Relaxed surfaces of Fe2TiLa2Ca2BiKO12 (P-1)

Miller indices refer to the conventional cell with roughly a = 5.5 Å, b = 5.5 Å, c = 19.1 Å, alpha = 99.6°, beta = 89.1°, gamma = 89.9°. A slab's termination, or an adsorbate's site, needn't be the most stable one. Unless it was free, the lattice is the bulk crystal's, which may come from another functional.

A (001) slab (2 Bi, 4 Ca, 4 Fe, 2 K, 4 La, 24 O and 2 Ti atoms, net moment 10 μB), relaxed in r2SCAN:
42
Lattice="5.5105 0 0 0.0067 5.5137 0 0 0 32.2903" pbc="T T F"
K 3.028 2.443 7.779
Bi 0.165 5.365 8.077
O 0.175 1.888 8.296
O 3.662 5.11 8.334
O 0.695 4.921 10.123
O 2.671 2.194 10.329
Ca 0.374 2.546 10.433
Ca 2.994 5.281 10.454
O 4.645 1.182 11.941
O 4.22 3.91 11.938
Ti 3.087 2.346 12.072
Fe 0.288 5.101 12.165
O 1.882 0.776 12.519
O 1.527 3.521 12.493
La 0.342 2.165 14.174
O 3.457 2.399 14.159
La 3.037 4.921 14.181
O 5.443 5.141 14.156
O 1.867 0.758 15.848
O 1.505 3.518 15.853
Fe 3.067 2.325 16.145
Fe 0.315 5.081 16.145
O 4.63 1.131 16.437
O 4.267 3.891 16.442
O 2.677 2.25 18.131
La 0.282 2.484 18.117
O 0.698 5.021 18.135
La 3.104 5.242 18.11
O 4.607 1.128 19.797
O 4.252 3.873 19.771
Fe 0.342 5.061 20.125
Ti 3.047 2.303 20.219
O 1.489 3.468 20.349
O 1.915 0.739 20.352
Ca 3.147 4.882 21.837
Ca 0.25 2.103 21.857
O 3.464 2.455 21.961
O 5.446 5.242 22.167
O 0.449 2.761 23.994
O 2.479 5.053 23.957
Bi 0.466 4.798 24.213
K 3.107 2.206 24.511

A (101) slab (4 Bi, 8 Ca, 8 Fe, 4 K, 8 La, 48 O and 4 Ti atoms, net moment 20 μB), relaxed in r2SCAN with the first 34 atoms held:
84
Lattice="5.5137 0 0 2.3182 19.5415 0 0 0 28.167" pbc="T T F"
La 4.934 13.99 12.21
O 5.961 4.682 12.299
O 1.143 0.811 12.353
Bi 2.509 4.844 12.393
O 2.411 13.853 12.609
O 3.933 11.511 12.737
O 3.933 0.697 12.787
Fe 2.335 15.875 12.762
O 2.259 17.896 12.916
Bi 5.356 7.364 13.132
O 1.904 7.526 13.226
O 6.722 11.397 13.171
La 5.249 17.759 13.315
Ti 5.502 0.257 13.822
Ca 2.554 9.608 13.964
O 3.899 15.842 13.999
O 4.953 9.261 14.179
O 2.697 4.067 14.286
Fe 5.117 11.3 14.334
O 6.655 15.741 14.343
Ca 2.554 1.807 14.35
O 5.157 13.325 14.518
O 5.667 1.829 14.698
La 2.176 13.233 14.925
O 3.89 19.054 14.858
K 5.367 4.342 15.035
O 6.665 18.982 15.229
Fe 5.095 15.141 15.418
O 3.526 11.3 15.607
K 2.505 6.399 15.801
La 2.501 17.05 15.911
O 6.3 11.228 15.978
O 2.205 8.912 16.138
O 5.033 16.958 16.319
Bi 5.302 9.138 7.943
O 1.8 9.316 7.937
O 6.976 13.221 8.089
O 4.873 11.191 8.582
Ca 2.525 11.282 8.624
Fe 5.375 13.039 8.99
O 4.875 14.907 9.204
O 6.907 16.989 9.241
La 2.37 14.833 9.489
O 5.088 8.597 9.925
Fe 5.275 16.598 10.134
O 4.522 1.028 10.176
K 2.378 7.927 10.165
O 3.553 12.791 10.353
La 2.4 18.574 10.611
O 6.297 12.775 10.697
O 2.16 10.437 10.787
O 4.94 18.495 10.822
Ca 5.236 10.594 10.956
Fe 2.949 0.965 11.186
O 3.574 16.124 11.217
O 2.826 2.884 11.498
Ca 5.351 2.606 11.616
O 6.257 15.939 11.64
Ti 2.38 11.987 11.671
O 5.203 6.803 15.163
Ca 5.359 8.804 16.261
O 3.525 14.597 16.461
Fe 5.157 18.94 16.537
O 3 1.457 16.69
Ca 5.368 1.047 16.83
O 6.339 14.427 16.944
Ti 2.618 10.531 16.963
La 5.166 12.374 17.683
O 3.556 18.938 17.732
O 0.497 2.919 17.866
Bi 2.529 3.147 17.915
O 4.136 10.123 17.873
O 2.2 12.266 17.955
O 6.423 18.545 17.98
Fe 2.573 14.238 18.062
O 2.253 16.24 18.516
La 5.26 16.108 18.559
O 4.199 14.077 19.028
Ti 2.635 18.117 19.148
Ca 3.033 0.017 19.711
O 2.809 2.232 19.72
O 4.213 17.622 19.97
O 7.5 19.299 20.307
K 5.557 2.394 20.416

A (101) slab (6 Bi, 12 Ca, 12 Fe, 6 K, 12 La, 72 O and 6 Ti atoms, net moment 30 μB), relaxed in r2SCAN with the first 34 atoms held:
126
Lattice="5.5137 0 0 2.3182 19.5415 0 0 0 33.4787" pbc="T T F"
O 5.157 13.325 14.518
O 5.667 1.829 14.698
La 2.176 13.233 14.925
O 3.89 19.054 14.858
K 5.367 4.342 15.035
O 6.665 18.982 15.229
Fe 5.095 15.141 15.418
O 3.526 11.3 15.607
K 2.505 6.399 15.801
La 2.501 17.05 15.911
O 6.3 11.228 15.978
O 2.205 8.912 16.138
O 5.033 16.958 16.319
Ca 5.318 8.934 16.486
O 3.536 14.541 16.493
Fe 5.073 18.982 16.502
O 5.176 6.675 16.55
O 2.919 1.48 16.658
O 6.291 14.441 16.837
Ca 5.318 1.133 16.872
Ti 2.37 10.484 17.015
La 4.941 12.524 17.522
O 0.454 3.215 17.611
Bi 2.516 3.377 17.705
O 3.468 18.886 17.665
O 2.417 12.387 17.92
O 3.94 10.044 18.049
Fe 2.342 14.408 18.074
O 6.257 18.772 18.099
O 2.266 16.429 18.228
Bi 5.363 5.898 18.443
O 1.911 6.06 18.538
O 1.215 9.93 18.483
La 5.256 16.292 18.626
O 6.85 13.01 8.192
O 1.767 9.026 8.285
Bi 5.319 8.775 8.55
Ca 2.483 11.127 8.781
O 4.875 10.789 8.94
Fe 5.295 12.933 9.162
O 4.876 14.834 9.25
O 6.902 16.932 9.17
La 2.301 14.784 9.518
Fe 5.268 16.586 10.088
O 4.581 1.074 10.247
O 3.531 12.736 10.284
K 2.535 7.857 10.497
La 2.394 18.529 10.594
O 5.268 8.318 10.749
O 5.002 18.505 10.745
O 6.276 12.757 10.812
O 2.188 10.409 10.943
Fe 2.99 0.927 11.202
O 3.56 16.199 11.154
Ca 5.33 10.581 11.325
O 2.394 2.778 11.367
O 6.272 15.935 11.574
Ca 5.586 2.527 11.66
Ti 2.406 12.03 11.739
Bi 2.467 4.738 12.241
O 1.163 0.602 12.349
O 5.901 4.777 12.289
La 4.921 14.086 12.27
O 2.459 13.926 12.591
Bi 5.37 7.405 12.83
O 3.924 11.615 12.798
Fe 2.329 15.92 12.764
O 3.909 0.715 12.866
O 2.133 17.894 12.912
O 1.865 7.597 13.05
O 6.74 11.464 13.223
La 5.186 17.826 13.244
Ti 5.528 0.23 13.848
O 4.952 9.265 13.947
Ca 2.53 9.639 13.961
O 3.904 15.895 13.983
O 2.722 4.075 14.153
O 6.655 15.706 14.337
Ca 2.568 1.823 14.395
Fe 5.122 11.336 14.37
Ti 2.325 18.31 19.129
Ca 2.539 8.107 19.318
O 3.898 14.36 19.298
O 4.934 7.895 19.41
O 2.711 2.559 19.574
Fe 5.165 9.801 19.645
Ca 2.584 0.334 19.7
O 6.656 14.31 19.676
O 5.198 11.9 19.801
O 0.165 0.316 20.027
La 2.161 11.761 20.206
O 3.855 17.543 20.227
K 5.372 2.87 20.48
O 6.632 17.429 20.483
Fe 5.092 13.635 20.721
O 5.268 5.379 20.885
O 3.548 9.907 20.88
K 2.532 4.972 21.033
O 6.359 9.777 21.222
La 2.44 15.529 21.286
Ca 5.358 7.345 21.649
O 2.207 7.534 21.678
O 4.89 15.416 21.661
O 3.554 13.026 21.77
Fe 5.132 17.414 21.834
O 5.343 19.482 22.002
O 6.381 13.038 22.213
Ca 7.69 19.057 22.154
Ti 2.655 9.156 22.31
La 5.202 10.951 22.956
O 3.596 17.48 23.106
O 0.503 1.373 23.175
Bi 2.526 1.654 23.218
O 4.187 8.817 23.219
O 6.46 16.999 23.227
O 2.135 10.849 23.303
Fe 2.597 12.764 23.386
La 5.272 14.626 23.903
O 2.289 14.744 23.858
O 4.228 12.611 24.351
Ti 2.659 16.621 24.487
Ca 5.35 18.085 24.946
O 2.823 0.753 25.025
O 4.232 16.151 25.317
O 7.471 17.801 25.601
K 5.553 0.916 25.735

A (02-1) slab (8 Bi, 16 Ca, 16 Fe, 8 K, 16 La, 96 O and 8 Ti atoms, net moment 40 μB), relaxed in r2SCAN with the first 72 atoms held:
168
Lattice="5.5105 0 0 -0.6173 37.683 0 0 0 26.4218" pbc="T T F"
O -0.392 26.817 11.217
La 2.727 2.022 11.63
O 0.374 6.056 11.553
La -0.273 20.871 11.625
O 2.046 24.713 11.564
O 3.348 7.923 11.729
Ca 5.134 13.181 11.749
Ca 2.215 32.043 11.744
Fe 0.003 0.063 11.833
O 5.129 2.055 11.849
Fe -0.019 4.054 11.763
O 2.06 16.914 11.803
Fe 2.45 18.905 11.833
Ti 2.473 22.969 11.768
K 2.391 27.231 11.805
Bi -0.48 29.637 11.757
O -0.229 35.755 11.816
Ca 2.685 5.766 11.921
Bi -0.13 8.172 11.908
K 2.509 10.578 11.86
Ti 2.427 14.841 11.898
O 2.84 20.895 11.862
Ca -0.234 24.629 11.917
O 1.552 29.887 11.937
Fe 4.919 33.756 11.902
La 5.172 16.938 12.04
La 2.172 35.787 12.035
O 2.854 13.097 12.102
O 4.526 31.753 12.113
O 5.292 10.993 12.449
O 0.901 22.583 12.935
O 1.559 0.388 13.02
O 1.586 3.713 12.953
O 0.892 19.224 13.022
O 0.865 14.724 13.058
O 1.005 33.561 13.089
O 3.589 23.153 13.332
O 4.347 4.307 13.364
O 3.653 18.643 13.402
O 3.703 37.49 13.4
O 3.626 15.319 13.469
O 3.694 34.131 13.487
O -0.08 8.038 13.973
O 2.358 5.935 14.32
O 0.068 24.961 14.309
La 0.039 2.093 14.381
La 2.422 20.927 14.386
Ti 2.785 4.19 14.524
Bi -0.168 10.859 14.514
Ca 2.527 13.265 14.5
Fe -0.325 22.959 14.52
O 3.043 26.828 14.485
Ca 4.828 32.085 14.505
Fe 2.762 0.127 14.589
O 3.152 2.117 14.619
K 2.703 8.453 14.561
O 0.082 16.976 14.572
Fe -0.302 18.968 14.589
O 4.824 20.96 14.606
K 2.204 29.483 14.617
O 1.755 35.819 14.559
Ca 0.078 5.851 14.673
O 1.864 11.108 14.693
Fe 5.231 14.977 14.658
Ca 2.38 24.671 14.677
Bi -0.436 27.077 14.664
Ti 2.121 33.746 14.654
La 2.484 17.009 14.791
La 4.867 35.843 14.796
O 4.838 12.975 14.869
O 2.548 32.002 14.858
O 4.987 29.898 15.205
O 4.533 4.022 8.081
O 3.48 18.723 8.116
O 3.421 22.846 8.066
O 3.921 37.592 8.087
O 3.56 15.003 8.19
O 3.838 33.898 8.169
Bi 0.062 10.932 8.312
O 2.314 5.714 8.725
La 5.432 1.948 8.892
O 2.016 11.097 8.885
La 2.559 20.807 8.869
O 2.948 2.01 9.044
Ti 2.969 4.078 9.034
O 0.02 24.736 9.035
O 1.777 35.71 8.96
K 2.679 8.507 9.079
O 0.093 16.864 9.064
Fe 5.075 18.772 9.129
O 5.005 20.826 9.109
Fe 4.98 22.868 9.062
O 2.976 26.69 9.095
Bi 5.012 26.835 9.142
K 2.166 29.321 9.091
Fe 2.311 37.629 9.077
Ca 0.162 5.662 9.236
O 5.284 9.111 9.191
Ca 2.706 13.144 9.238
Fe 5.089 14.939 9.205
La 2.503 16.871 9.21
Ca 2.309 24.529 9.176
Ca 4.759 31.992 9.223
Ti 2.346 33.769 9.186
La -0.582 35.766 9.246
O 2.374 31.942 9.305
O 4.99 12.819 9.444
O 4.938 29.814 9.7
O 1.151 3.683 10.111
O 1.2 0.259 10.151
O 1.285 19.12 10.176
O 1.341 22.486 10.175
O 0.502 33.607 10.218
O 1.35 14.705 10.293
O 3.848 4.244 10.64
O 4.058 18.622 10.743
O 4.092 23.011 10.744
O 3.314 37.465 10.695
O 4.042 15.22 10.819
O 3.275 34.067 10.762
O 1.17 3.811 15.603
O 1.154 0.409 15.679
O 1.281 19.25 15.727
O 1.319 22.648 15.659
O 0.503 33.703 15.678
O 1.364 14.788 15.781
O 3.862 4.326 16.129
O 4.093 23.107 16.204
O 3.254 34.229 16.247
O 3.31 37.595 16.245
O 4.061 15.349 16.311
O 4.012 18.772 16.271
O -0.344 26.901 16.721
O 0.221 6.213 16.978
O 2.221 24.773 17.117
La 2.708 2.161 17.211
Fe 0.122 4.092 17.217
Ca 2.506 5.887 17.184
O -0.072 9.92 17.231
Ca 5.05 13.37 17.186
La -0.334 20.949 17.175
Ti 2.248 22.945 17.236
Ca -0.164 24.723 17.199
Ca 2.285 32.185 17.245
Fe 0.137 0.259 17.293
K 2.533 10.524 17.343
Fe 2.284 19.085 17.345
K 2.429 27.393 17.331
Bi -0.417 29.879 17.28
O 1.618 30.024 17.326
O -0.41 35.888 17.313
O 5.119 2.168 17.358
Ti 2.243 14.954 17.388
O 2.264 17.021 17.378
O 4.575 31.978 17.387
Fe -0.385 33.846 17.36
O 3.196 7.935 17.536
La -0.22 17.083 17.529
O 2.818 21.004 17.462
La 2.036 35.908 17.553
O 2.898 13.317 17.697
Bi 5.15 8.099 18.11
O 1.652 4.028 18.232
O 1.732 0.308 18.306
O 0.679 15.01 18.341
O 0.674 19.122 18.335
O 0.756 22.816 18.253
O 1.173 33.868 18.356

A (20-1) slab (8 Bi, 16 Ca, 16 Fe, 8 K, 16 La, 96 O and 8 Ti atoms, net moment 40 μB), relaxed in r2SCAN with the first 62 atoms held:
168
Lattice="5.5137 0 0 -0.8573 38.1684 0 0 0 27.4413" pbc="T T F"
O 2.259 21.87 11.634
Fe 2.741 4.828 11.72
Ti 2.307 23.977 11.663
O 0.78 16.205 11.762
O 2.471 25.771 11.803
O 3.533 34.713 11.86
La 0.169 2.825 11.99
La -0.264 21.912 12.054
Fe 2.764 0.885 12.339
Fe 2.335 19.969 12.339
O 1.968 37.026 12.279
O 2.702 2.912 12.398
La 4.934 18.026 12.623
La 4.501 37.113 12.687
O 1.137 5.225 12.817
O 2.199 14.167 12.874
O 3.89 23.733 12.915
Ti 2.363 15.961 13.014
O 2.411 18.068 13.043
Fe 1.928 35.11 12.957
O 2.69 8.991 13.214
Ca -0.203 14.332 13.181
O 3.926 5.303 13.259
O 1.151 23.823 13.282
Ca -0.635 33.418 13.327
O 3.899 20.456 13.476
Bi 2.168 31.032 13.508
O 4.229 31.218 13.526
O 1.204 0.788 13.566
K 2.498 11.742 13.617
O -0.277 26.272 13.729
O 1.765 33.193 13.667
K -0.153 9.554 13.78
O 1.141 20.508 13.831
O 3.96 0.841 13.921
O 2.773 28.246 13.871
Bi 4.834 28.433 13.889
O 3.933 15.994 14.138
Ca 2.123 26.047 14.069
O 0.337 35.642 14.114
Ca 2.548 6.964 14.216
O 5.169 12.306 14.182
O -0.066 3.228 14.354
Ti -0.018 5.335 14.383
Fe -0.441 24.354 14.44
O 0.146 7.129 14.523
O 3.111 35.732 14.481
O 1.208 16.071 14.58
La 2.501 22.351 14.709
La 2.924 3.27 14.773
O -0.357 18.385 14.998
Fe 0.01 1.327 15.058
Fe -0.419 20.411 15.058
O -0.48 22.438 15.118
La 1.752 37.553 15.343
La 2.176 18.471 15.407
O 3.468 24.752 15.536
O 1.565 5.091 15.635
O 4.53 33.694 15.593
Fe 5.117 16.468 15.676
Ti 4.695 35.488 15.734
O -0.771 37.595 15.762
O 3.668 4.137 8.032
O 1.204 23.081 8.088
O 2.715 27.202 8.541
Bi 4.727 27.469 8.462
O 3.677 0.204 8.65
O 0.257 5.934 8.701
O 1.345 19.42 8.675
Ca 2.054 25.119 8.677
O -0.302 25.416 8.667
O 0.211 2.314 8.855
Ca 2.495 5.88 8.86
Ti 5.241 4.232 8.959
Fe -0.31 23.45 9.091
La 2.687 2.264 9.187
O 1.305 15.398 9.289
La 2.353 21.44 9.283
O 2.85 34.702 9.297
O 4.899 21.472 9.524
Fe 5.298 0.468 9.591
O 4.889 17.528 9.567
Fe -0.284 19.471 9.666
La 2.273 17.554 9.818
O -0.483 33.019 9.904
La 1.769 36.681 9.939
O 3.396 23.785 10.038
O -0.739 36.669 9.993
O 1.583 4.205 10.198
Fe -0.248 15.738 10.228
Ti 4.43 34.666 10.242
Ca 1.725 33.05 10.447
O -0.561 27.797 10.502
O 4.372 4.321 10.591
Ca 2.44 13.961 10.637
O 1.498 0.798 10.709
O 0.654 23.871 10.694
O 3.511 19.461 10.79
O 2.921 6.749 10.915
O 4.862 13.686 10.891
K 4.73 30.541 10.851
O 1.727 11.751 11.031
K 2.124 28.249 10.953
O 4.321 0.966 11.145
Bi 2.441 8.929 11.174
Ca 5.342 6.493 11.258
O 0.411 8.652 11.277
O 0.721 19.537 11.291
Bi -0.255 11.687 11.385
O 3.52 16.049 11.354
Ca 4.841 25.689 11.414
O 1.98 31.034 11.446
O 0.698 34.827 11.416
O 4.342 5.17 15.942
O -0.489 28.42 15.946
O 0.797 24.638 15.957
Ca 2.167 33.775 16.009
O 1.617 1.746 16.094
Ca 2.505 14.82 16.137
O 3.522 20.354 16.224
O 1.892 12.698 16.412
O 4.89 14.632 16.385
K -0.637 31.208 16.446
O 4.322 1.811 16.582
Bi -0.158 12.444 16.576
K 2.273 28.898 16.563
O 2.943 7.463 16.673
O 0.839 20.483 16.678
O 0.833 35.593 16.695
Ca 5.309 7.322 16.778
O 3.509 17.048 16.79
O 0.414 9.495 16.861
Bi 2.491 9.691 16.87
O 2.05 31.65 16.887
Ca -0.236 26.39 16.952
Fe 2.496 5.628 17.213
O 0.811 17.086 17.161
Ti 2.574 24.777 17.163
O 3.601 35.669 17.345
O 2.221 22.787 17.407
La -0.28 22.74 17.468
O 1.962 26.419 17.517
La 0.01 3.757 17.574
Fe 2.608 1.855 17.726
O 2.963 3.787 17.821
Fe 2.566 20.79 17.812
O 2.093 37.982 17.869
O 0.896 5.84 18.14
O 4.157 24.741 18.096
La 4.64 38.034 18.113
La -0.326 18.947 18.199
Fe 1.788 36.026 18.302
Ti 2.639 17.028 18.422
O 2.141 18.971 18.546
Ca -0.154 15.153 18.577
O 2.162 15.302 18.617
O 0.987 1.863 18.715
O -0.214 12.904 18.696
O 4.194 21.055 18.732
O 1.785 34.036 18.701
Ca -0.569 34.341 18.711
O 2.703 10.04 18.828
Bi 2.27 31.987 18.929
O 4.282 32.257 18.85
K 2.536 12.667 19.128
O 0.273 36.373 19.306
K -0.131 10.184 19.396
O 4.196 17.098 19.355

A (010) slab (4 Bi, 8 Ca, 8 Fe, 4 K, 8 La, 48 O and 4 Ti atoms, net moment 20 μB), relaxed in r2SCAN with the first 33 atoms held:
84
Lattice="5.5105 0 0 -0.3053 19.1046 0 0 0 27.457" pbc="T T F"
O 1.317 15.605 11.515
Ca 0.078 6.597 11.643
Ti 2.785 4.932 11.735
O 4.006 16.226 11.826
La 0.039 2.837 11.896
O 3.152 2.895 12.128
Fe 2.762 0.92 12.385
O 2.067 18.051 12.643
O 1.213 4.719 12.945
La 5.179 18.109 12.874
Ti 2.433 16.013 13.036
Ca 5.14 14.349 13.128
O 3.901 5.341 13.256
O 1.204 1.408 13.516
O 2.86 14.317 13.49
K 2.516 11.789 13.614
O 3.355 9.143 13.867
O 3.965 0.888 13.976
O 0.38 7.271 13.962
Bi -0.124 9.416 14.008
O 5.299 12.285 14.136
O 0.872 16.065 14.201
Ca 2.692 7.037 14.369
Fe -0.013 5.319 14.459
O 3.632 16.713 14.522
La 2.734 3.29 14.621
O 5.136 3.354 14.833
Fe 0.01 1.381 15.104
O 0.089 18.512 15.375
La 2.491 18.576 15.587
O 1.593 5.153 15.685
Fe 5.238 16.546 15.748
Ca 2.533 14.829 15.839
O 3.746 4.336 8.117
K 2.553 10.917 8.12
O 3.3 8.339 8.637
O 3.789 0.225 8.737
Bi 5.335 8.581 8.692
O 5.197 11.019 8.8
O 0.341 6.337 8.924
Ca 2.638 6.201 8.97
Fe 5.315 4.523 9.092
La 2.895 2.435 9.179
O 3.501 15.649 9.282
O 5.328 2.432 9.425
Fe 5.387 0.423 9.723
O 0.099 17.594 9.906
La 2.497 17.666 10.067
O 1.666 4.25 10.244
Fe 5.052 15.734 10.287
Ca 2.647 13.984 10.595
O 1.607 0.885 10.718
O 4.412 4.797 10.748
O 1.967 11.841 10.706
O -0.043 8.734 10.782
Bi -0.087 11.538 10.765
O 4.959 13.725 10.815
K 2.724 9.185 11.15
O 4.379 0.47 11.356
O 2.418 6.654 11.365
O 4.378 5.719 16.111
O -0.039 9.582 16.089
O 1.582 1.82 16.204
Bi -0.124 12.448 16.193
O 1.902 12.703 16.246
O 4.844 14.606 16.311
K 2.729 10.077 16.605
O 4.3 1.472 16.768
Ca 0.136 7.46 16.843
O 2.506 7.5 16.758
O 1.358 16.498 16.944
Ti 2.541 5.71 17.171
O 4.034 17.193 17.266
La -0.041 3.749 17.368
O 3.116 3.833 17.694
Fe 2.575 1.934 17.829
O 1.051 5.753 18.197
O 2.331 19.035 18.209
La 0.014 0.027 18.289
Ca 5.008 15.519 18.527
Ti 2.216 17.057 18.509
O 0.951 2.113 18.792
O 2.977 15.674 19.279
O 0.614 17.261 19.392

A (112) slab (6 Bi, 12 Ca, 12 Fe, 6 K, 12 La, 72 O and 6 Ti atoms, net moment 30 μB), relaxed in r2SCAN:
126
Lattice="7.7906 0 0 -2.4775 21.2505 0 0 0 27.2206" pbc="T T F"
O 1.917 0.618 8.093
O -0.237 2.397 8.194
O 4.048 2.336 8.613
Fe 1.684 2.435 8.583
O 3.332 20.057 8.734
O 1.254 10.501 8.781
Ti 5.848 2.666 8.907
O 0.269 7.204 9.191
La -2.453 21.133 9.342
La 1.374 21.232 9.347
O 1.906 4.189 9.465
Ca 1.701 12.522 9.478
Ca 5.816 12.533 9.688
O -0.802 16.683 9.677
Bi -0.063 9.345 9.821
K 3.439 9.362 9.817
O -0.101 13.8 9.905
O 1.351 18.447 9.898
O 5.822 4.006 10.025
O 6.037 1.333 10.163
O 3.155 14.539 10.198
Fe 3.222 18.829 10.187
Bi 1.703 6.184 10.259
Fe -0.545 18.451 10.262
O 1.496 1.801 10.413
O 3.778 11.891 10.368
O 5.204 18.676 10.358
K 5.822 6.44 10.457
La 1.223 15.93 10.686
O -0.474 20.395 10.695
Ca 3.655 3.355 10.915
La 5.117 16.046 10.872
O -0.773 11.363 11.143
Ca -0.044 3.308 11.253
O 1.269 8.966 11.361
O 3.059 20.189 11.512
O 5.404 13.734 11.638
O 3.14 17.33 11.617
O 0.443 5.456 11.711
Ti 3.502 13.204 11.67
O 3.784 1.124 11.786
Fe -0.315 13.238 11.767
O 1.613 12.831 11.901
Ti 1.856 0.833 12.007
O 4.986 8.6 12.018
Fe 5.73 0.807 12.14
O -0.386 17.938 12.097
O 7.717 0.413 12.166
O 4.105 5.002 12.46
O -0.074 15.094 12.49
Ca 5.637 10.646 12.807
Ca 1.488 10.685 12.816
La 5.333 19.341 12.83
O 6.154 2.636 12.907
O 3.222 14.813 13.011
La 1.434 19.305 12.984
O 1.684 2.322 13.071
K -0.348 7.497 13.204
O 3.871 12.098 13.244
O 5.311 16.545 13.229
Bi 3.683 7.709 13.342
O -0.368 20.834 13.51
Fe -0.524 16.737 13.61
Fe 3.371 16.737 13.61
O -0.68 12.64 13.711
Bi 5.537 4.514 13.878
O 5.349 0.126 13.977
K 1.777 4.727 14.017
O 1.432 16.929 13.991
O -0.254 9.901 14.15
La 5.309 14.169 14.237
O 3.521 18.661 14.21
O 3.066 9.588 14.314
Ca -0.058 1.538 14.405
Ca 3.583 1.578 14.414
La 1.409 14.133 14.391
O -0.974 18.38 14.731
O 5.115 7.222 14.761
Fe 3.49 11.417 15.081
O 1.503 11.811 15.054
O -0.662 15.536 15.124
O 4.234 3.624 15.202
Ti -0.426 11.391 15.213
O 5.13 20.643 15.32
O 5.436 11.1 15.434
O 0.986 6.768 15.509
Fe -0.733 20.237 15.454
O 3.603 16.144 15.604
O 1.338 19.74 15.583
Ti 3.24 20.27 15.551
O 3.683 13.285 15.708
O 0.16 3.258 15.859
Ca 1.473 8.916 15.968
O 2.202 0.861 16.077
Ca 5.565 8.869 16.305
La 1.626 17.428 16.348
O -0.574 13.079 16.525
La 5.519 17.544 16.534
K 3.398 5.784 16.764
O -0.066 10.422 16.808
O 5.442 0.332 16.852
O 1.539 14.798 16.863
Bi -0.273 6.04 16.961
Fe 3.52 14.645 17.034
Fe -0.503 15.023 16.959
O 3.587 18.935 17.023
O 3.183 10.89 17.057
O 3.398 8.218 17.195
O 5.391 15.028 17.322
O -0.948 19.674 17.316
Bi 1.492 2.878 17.4
K 5.781 2.862 17.404
O -0.247 16.792 17.543
Ca 0.926 20.941 17.532
Ca 5.041 20.952 17.743
O -0.477 8.035 17.755
La 5.368 12.242 17.873
La 1.404 12.342 17.879
O 1.16 5.02 18.03
Ti 3.372 9.558 18.314
O 0.175 1.723 18.44
O 3.41 13.418 18.486
Fe -0.254 9.788 18.638
O 5.172 9.887 18.607
O 1.666 9.827 19.027
O -0.488 11.606 19.127

A (10-1) slab (4 Bi, 8 Ca, 8 Fe, 4 K, 8 La, 48 O and 4 Ti atoms, net moment 20 μB), relaxed in r2SCAN with the first 36 atoms held:
84
Lattice="5.5137 0 0 2.3316 19.7151 0 0 0 28.1321" pbc="T T F"
Ca 2.554 15.897 11.841
La 2.924 4.325 12.167
O 4.953 15.72 12.209
Bi 5.356 13.558 12.349
O 1.904 13.745 12.341
O 3.526 18.208 12.314
Fe 5.524 2.44 12.717
O 6.3 18.347 12.665
O 1.565 6.248 12.769
O 4.34 6.387 13.12
O 5.961 10.85 13.093
Bi 2.509 11.037 13.085
O 2.912 8.874 13.225
La 2.609 0.555 13.267
Ca 5.312 8.698 13.593
O 0.086 0.654 13.677
O 1.574 3.079 13.776
Ti 2.37 18.279 13.939
O 2.205 16.482 14.047
O 4.33 3.179 14.12
Fe 2.748 7.073 14.193
Ca 5.318 16.688 14.329
La 5.689 5.127 14.736
O 3.94 18.466 15.047
O 2.708 5.269 15.129
O 2.697 11.402 15.099
K 2.505 14.183 15.118
O 1.143 7.618 15.224
Fe 2.77 3.253 15.349
O 6.729 18.603 15.474
O 2.832 1.238 15.57
K 5.367 12.038 15.581
O 5.176 14.819 15.6
O 3.933 7.756 15.652
La 5.365 1.38 15.963
Ca 2.554 9.534 16.37
Bi 2.425 9.306 7.835
O 5.931 9.033 7.918
O 4.434 4.915 8.091
Ca 5.265 7.024 8.446
O 2.902 7.311 8.408
Fe 2.913 5.393 9.029
O 4.549 1.367 9.175
La 5.55 3.436 9.507
O 2.585 3.503 9.717
O 2.629 9.94 9.801
K 2.468 12.773 9.828
O 1.1 5.833 9.95
Fe 2.919 1.521 10.149
K 5.334 10.453 10.174
O 6.906 17.161 10.338
O 4.931 19.303 10.327
O 5.123 13.057 10.422
La 2.307 19.356 10.544
O 3.868 6.017 10.569
Ca 2.561 7.973 10.972
Fe 5.335 17.55 11.243
O 1.192 1.704 11.271
O 5.649 8.069 11.31
Ti 5.546 6.277 11.502
O 3.905 1.875 11.753
O 5.435 4.201 11.82
O 1.2 3.342 16.538
Fe 5.153 19.177 16.455
Ti 5.666 7.934 16.757
O 5.418 9.685 16.755
O 4.018 3.531 16.941
Ca 2.535 17.633 17.203
O 5.328 5.923 17.277
La 2.837 5.962 17.399
O 1.898 15.563 17.456
O 1.186 0.129 17.569
Bi 5.416 15.252 17.592
O 4.905 17.369 17.574
O 1.719 7.934 17.79
O 3.967 0.263 17.902
Fe 5.708 4.057 17.991
La 2.827 2.338 18.646
O 1.816 4.458 18.891
O 5.296 2.338 19.01
Ti 0.294 0.443 19.171
Ca 5.366 18.542 19.473
O 7.595 18.525 19.684
O 1.871 0.662 20.075
